Relaxed crystal structures

K2PtTe2 (Immm), relaxed in HSE06:
{"group": "Immm", "cell": {"a": 3.99, "b": 7.953, "c": 10.375}, "sites": [["Pt", "2a", 0, 0, 0], ["Te", "4h", 0, 0.2815, 0.5], ["K", "4j", 0.5, 0, 0.2956]]}

KLuTe2 (P-3m1), relaxed in HSE06:
{"group": "P-3m1", "cell": {"a": 4.405, "c": 8.357}, "sites": [["Lu", "1a", 0, 0, 0], ["K", "1b", 0, 0, 0.5], ["Te", "2d", "1/3", "2/3", 0.2035]]}

KLuTe2 (P63/mmc), relaxed in HSE06:
{"group": "P6_3/mmc", "cell": {"a": 4.418, "c": 16.48}, "sites": [["Lu", "2a", 0, 0, 0], ["K", "2d", "1/3", "2/3", 0.75], ["Te", "4f", "1/3", "2/3", 0.1022]]}
